Relaxed structures from a DFT study of SiF4 adsorbed on Ru(0001), with a quarter layer of O in hcp hollows (2×2)

They can include metastable forms and reference structures, such as a clean host or a free molecule. Learned potentials proposed many of the starting structures, and made any amorphous part.

A slab (F4O4Ru64Si), relaxed in r2SCAN+rVV10 with the first 32 atoms held:
73
Lattice="10.788 0 0 -5.394 9.3427 0 0 0 24" pbc="T T F"
Ru 0 1.557 5
Ru 2.697 1.557 5
Ru 5.394 1.557 5
Ru 8.091 1.557 5
Ru -1.349 3.893 5
Ru 1.349 3.893 5
Ru 4.045 3.893 5
Ru 6.743 3.893 5
Ru -2.697 6.229 5
Ru 0 6.229 5
Ru 2.697 6.229 5
Ru 5.394 6.229 5
Ru -4.045 8.564 5
Ru -1.349 8.564 5
Ru 1.349 8.564 5
Ru 4.045 8.564 5
Ru 1.349 0.779 7.126
Ru 4.045 0.779 7.126
Ru 6.743 0.779 7.126
Ru 9.44 0.779 7.126
Ru 0 3.114 7.126
Ru 2.697 3.114 7.126
Ru 5.394 3.114 7.126
Ru 8.091 3.114 7.126
Ru -1.349 5.45 7.126
Ru 1.349 5.45 7.126
Ru 4.045 5.45 7.126
Ru 6.743 5.45 7.126
Ru -2.697 7.786 7.126
Ru 0 7.786 7.126
Ru 2.697 7.786 7.126
Ru 5.394 7.786 7.126
Ru 0.007 1.553 9.215
Ru 5.402 1.553 9.215
Ru -2.69 6.224 9.214
Ru 2.704 6.225 9.215
Ru 2.703 1.528 9.273
Ru 8.097 1.527 9.274
Ru -1.321 3.905 9.271
Ru 1.323 3.909 9.27
Ru 4.073 3.903 9.275
Ru 6.715 3.908 9.27
Ru 0.005 6.199 9.272
Ru 5.399 6.198 9.274
Ru -4.017 8.574 9.271
Ru -1.375 8.579 9.269
Ru 1.378 8.575 9.274
Ru 4.019 8.58 9.27
Ru 2.693 3.114 11.28
Ru 8.09 3.114 11.266
Ru 0 7.787 11.266
Ru 5.393 7.787 11.267
Ru 1.432 0.722 11.355
Ru 3.973 0.728 11.357
Ru 6.828 0.73 11.366
Ru 9.366 0.737 11.367
Ru -0.007 3.204 11.354
Ru 5.4 3.202 11.359
Ru -1.265 5.402 11.363
Ru 1.269 5.412 11.357
Ru 4.133 5.406 11.36
Ru 6.666 5.406 11.363
Ru -2.697 7.872 11.362
Ru 2.697 7.874 11.366
O 0.023 1.563 12.501
O 5.393 1.556 12.493
O -2.69 6.225 12.493
O 2.702 6.217 12.493
F 2.627 3.076 13.802
F 1.63 0.997 14.912
F 0.332 3.225 14.924
Si 1.73 2.547 14.991
F 2.437 2.952 16.318

A slab (F4O4Ru64Si), relaxed in r2SCAN+rVV10 with the first 32 atoms held:
73
Lattice="10.788 0 0 -5.394 9.3427 0 0 0 24" pbc="T T F"
Ru 0 1.557 5
Ru 2.697 1.557 5
Ru 5.394 1.557 5
Ru 8.091 1.557 5
Ru -1.349 3.893 5
Ru 1.349 3.893 5
Ru 4.045 3.893 5
Ru 6.743 3.893 5
Ru -2.697 6.229 5
Ru 0 6.229 5
Ru 2.697 6.229 5
Ru 5.394 6.229 5
Ru -4.045 8.564 5
Ru -1.349 8.564 5
Ru 1.349 8.564 5
Ru 4.045 8.564 5
Ru 1.349 0.779 7.126
Ru 4.045 0.779 7.126
Ru 6.743 0.779 7.126
Ru 9.44 0.779 7.126
Ru 0 3.114 7.126
Ru 2.697 3.114 7.126
Ru 5.394 3.114 7.126
Ru 8.091 3.114 7.126
Ru -1.349 5.45 7.126
Ru 1.349 5.45 7.126
Ru 4.045 5.45 7.126
Ru 6.743 5.45 7.126
Ru -2.697 7.786 7.126
Ru 0 7.786 7.126
Ru 2.697 7.786 7.126
Ru 5.394 7.786 7.126
Ru 0.007 1.553 9.215
Ru 5.402 1.553 9.215
Ru -2.69 6.225 9.214
Ru 2.704 6.225 9.215
Ru 2.702 1.528 9.275
Ru 8.096 1.526 9.274
Ru -1.32 3.904 9.273
Ru 1.322 3.908 9.27
Ru 4.074 3.902 9.272
Ru 6.716 3.908 9.268
Ru 0.004 6.199 9.271
Ru 5.4 6.199 9.271
Ru -4.017 8.576 9.274
Ru -1.375 8.581 9.27
Ru 1.378 8.575 9.274
Ru 4.019 8.579 9.27
Ru 2.695 3.119 11.279
Ru 8.09 3.114 11.266
Ru 0 7.787 11.267
Ru 5.392 7.786 11.266
Ru 1.431 0.725 11.361
Ru 3.972 0.73 11.359
Ru 6.827 0.729 11.367
Ru 9.363 0.734 11.366
Ru -0.007 3.202 11.358
Ru 5.402 3.203 11.357
Ru -1.265 5.402 11.363
Ru 1.267 5.412 11.354
Ru 4.136 5.407 11.355
Ru 6.667 5.407 11.362
Ru -2.697 7.874 11.363
Ru 2.696 7.869 11.368
O 0.012 1.558 12.493
O 5.395 1.56 12.494
O -2.691 6.225 12.493
O 2.703 6.205 12.502
F 2.689 3.197 13.805
F 4.165 5.036 14.801
Si 2.854 4.221 14.996
F 1.604 5.144 15.058
F 2.95 3.39 16.309

A slab (F4O4Ru64Si), relaxed in r2SCAN+rVV10 with the first 32 atoms held:
73
Lattice="10.788 0 0 -5.394 9.3427 0 0 0 24" pbc="T T F"
Ru 0 1.557 5
Ru 2.697 1.557 5
Ru 5.394 1.557 5
Ru 8.091 1.557 5
Ru -1.349 3.893 5
Ru 1.349 3.893 5
Ru 4.045 3.893 5
Ru 6.743 3.893 5
Ru -2.697 6.229 5
Ru 0 6.229 5
Ru 2.697 6.229 5
Ru 5.394 6.229 5
Ru -4.045 8.564 5
Ru -1.349 8.564 5
Ru 1.349 8.564 5
Ru 4.045 8.564 5
Ru 1.349 0.779 7.126
Ru 4.045 0.779 7.126
Ru 6.743 0.779 7.126
Ru 9.44 0.779 7.126
Ru 0 3.114 7.126
Ru 2.697 3.114 7.126
Ru 5.394 3.114 7.126
Ru 8.091 3.114 7.126
Ru -1.349 5.45 7.126
Ru 1.349 5.45 7.126
Ru 4.045 5.45 7.126
Ru 6.743 5.45 7.126
Ru -2.697 7.786 7.126
Ru 0 7.786 7.126
Ru 2.697 7.786 7.126
Ru 5.394 7.786 7.126
Ru 0.007 1.553 9.215
Ru 5.402 1.553 9.215
Ru -2.69 6.225 9.214
Ru 2.704 6.225 9.215
Ru 2.702 1.528 9.275
Ru 8.096 1.527 9.274
Ru -1.32 3.904 9.273
Ru 1.322 3.907 9.27
Ru 4.074 3.903 9.273
Ru 6.716 3.908 9.269
Ru 0.004 6.199 9.271
Ru 5.4 6.199 9.271
Ru -4.017 8.576 9.274
Ru -1.375 8.58 9.27
Ru 1.378 8.575 9.274
Ru 4.019 8.579 9.27
Ru 2.696 3.119 11.28
Ru 8.09 3.114 11.266
Ru 0 7.786 11.267
Ru 5.392 7.786 11.267
Ru 1.431 0.725 11.36
Ru 3.973 0.73 11.359
Ru 6.827 0.729 11.366
Ru 9.364 0.735 11.366
Ru -0.007 3.203 11.358
Ru 5.402 3.203 11.357
Ru -1.264 5.402 11.363
Ru 1.267 5.412 11.354
Ru 4.136 5.406 11.355
Ru 6.668 5.407 11.362
Ru -2.697 7.874 11.363
Ru 2.697 7.87 11.367
O 0.013 1.559 12.493
O 5.395 1.559 12.493
O -2.69 6.225 12.493
O 2.704 6.206 12.501
F 2.701 3.184 13.802
F 1.431 5.098 14.928
F 4.01 5.086 14.904
Si 2.717 4.226 14.99
F 2.727 3.411 16.318

A slab (F4O4Ru64Si), relaxed in rev-vdW-DF2 with the first 32 atoms held:
73
Lattice="10.8452 0 0 -5.4226 9.3922 0 0 0 24.1272" pbc="T T F"
Ru 0 1.565 5.027
Ru 2.711 1.565 5.027
Ru 5.423 1.565 5.027
Ru 8.134 1.565 5.027
Ru -1.356 3.914 5.027
Ru 1.356 3.914 5.027
Ru 4.066 3.914 5.027
Ru 6.779 3.914 5.027
Ru -2.711 6.262 5.027
Ru 0 6.262 5.027
Ru 2.711 6.262 5.027
Ru 5.423 6.262 5.027
Ru -4.066 8.609 5.027
Ru -1.356 8.609 5.027
Ru 1.356 8.609 5.027
Ru 4.066 8.609 5.027
Ru 1.356 0.783 7.164
Ru 4.066 0.783 7.164
Ru 6.779 0.783 7.164
Ru 9.49 0.783 7.164
Ru 0 3.131 7.164
Ru 2.711 3.131 7.164
Ru 5.423 3.131 7.164
Ru 8.134 3.131 7.164
Ru -1.356 5.479 7.164
Ru 1.356 5.479 7.164
Ru 4.066 5.479 7.164
Ru 6.779 5.479 7.164
Ru -2.711 7.827 7.164
Ru 0 7.827 7.164
Ru 2.711 7.827 7.164
Ru 5.423 7.827 7.164
Ru 2.716 1.538 9.32
Ru 8.139 1.538 9.32
Ru 0.006 1.562 9.266
Ru 5.429 1.562 9.266
Ru -1.33 3.925 9.318
Ru 1.331 3.928 9.317
Ru 4.093 3.923 9.322
Ru 6.753 3.928 9.317
Ru 0.004 6.234 9.319
Ru 5.426 6.234 9.32
Ru -2.705 6.258 9.266
Ru 2.718 6.258 9.266
Ru -4.041 8.619 9.318
Ru -1.38 8.624 9.316
Ru 1.382 8.62 9.32
Ru 4.043 8.624 9.317
Ru 2.708 3.131 11.338
Ru 8.133 3.131 11.328
Ru -0.001 7.828 11.328
Ru 5.421 7.828 11.328
Ru 1.438 0.729 11.416
Ru 3.994 0.736 11.418
Ru 6.862 0.735 11.425
Ru 9.417 0.743 11.426
Ru -0.006 3.218 11.414
Ru 5.426 3.217 11.42
Ru -1.273 5.431 11.423
Ru 1.278 5.441 11.418
Ru 4.152 5.434 11.421
Ru 6.703 5.437 11.423
Ru -2.712 7.912 11.422
Ru 2.711 7.913 11.424
O 0.019 1.569 12.565
O 5.424 1.563 12.559
O -2.705 6.258 12.559
O 2.716 6.252 12.559
F 2.617 3.087 14.063
F 1.595 0.988 15.156
Si 1.704 2.552 15.247
F 0.288 3.226 15.159
F 2.389 2.951 16.604

A slab (F4O4Ru64Si), relaxed in vdW-DF2 with the first 32 atoms held:
73
Lattice="11.1785 0 0 -5.5893 9.6809 0 0 0 24.8688" pbc="T T F"
Ru 0 1.613 5.181
Ru 2.795 1.613 5.181
Ru 5.589 1.613 5.181
Ru 8.384 1.613 5.181
Ru -1.398 4.034 5.181
Ru 1.398 4.034 5.181
Ru 4.191 4.034 5.181
Ru 6.987 4.034 5.181
Ru -2.795 6.455 5.181
Ru 0 6.455 5.181
Ru 2.795 6.455 5.181
Ru 5.589 6.455 5.181
Ru -4.191 8.874 5.181
Ru -1.398 8.874 5.181
Ru 1.398 8.874 5.181
Ru 4.191 8.874 5.181
Ru 1.398 0.807 7.384
Ru 4.191 0.807 7.384
Ru 6.987 0.807 7.384
Ru 9.782 0.807 7.384
Ru 0 3.227 7.384
Ru 2.795 3.227 7.384
Ru 5.589 3.227 7.384
Ru 8.384 3.227 7.384
Ru -1.398 5.647 7.384
Ru 1.398 5.647 7.384
Ru 4.191 5.647 7.384
Ru 6.987 5.647 7.384
Ru -2.795 8.068 7.384
Ru 0 8.068 7.384
Ru 2.795 8.068 7.384
Ru 5.589 8.068 7.384
Ru 0.005 1.61 9.543
Ru 5.596 1.61 9.543
Ru -2.79 6.451 9.543
Ru 2.801 6.451 9.543
Ru 2.8 1.58 9.609
Ru 8.389 1.58 9.611
Ru -1.367 4.048 9.608
Ru 4.222 4.046 9.613
Ru 1.368 4.052 9.604
Ru 6.956 4.051 9.606
Ru 0.004 6.421 9.609
Ru 5.593 6.42 9.611
Ru -4.161 8.886 9.608
Ru -1.427 8.892 9.605
Ru 1.429 8.888 9.611
Ru 4.162 8.892 9.606
Ru 2.79 3.227 11.674
Ru 8.383 3.228 11.669
Ru -0.001 8.069 11.669
Ru 5.587 8.069 11.669
Ru 1.494 0.745 11.77
Ru 4.104 0.753 11.775
Ru 7.085 0.751 11.782
Ru 9.695 0.759 11.783
Ru -0.006 3.332 11.768
Ru 5.59 3.329 11.778
Ru -1.301 5.592 11.779
Ru 1.306 5.6 11.775
Ru 4.29 5.593 11.78
Ru 6.897 5.597 11.779
Ru -2.796 8.169 11.778
Ru 2.795 8.171 11.78
O 0.023 1.619 12.908
O 5.592 1.609 12.901
O 2.799 6.447 12.901
O -2.788 6.45 12.901
F 2.435 3.022 14.646
F 1.359 0.852 15.583
F 0.028 3.098 15.617
Si 1.453 2.423 15.751
F 2.053 2.756 17.179
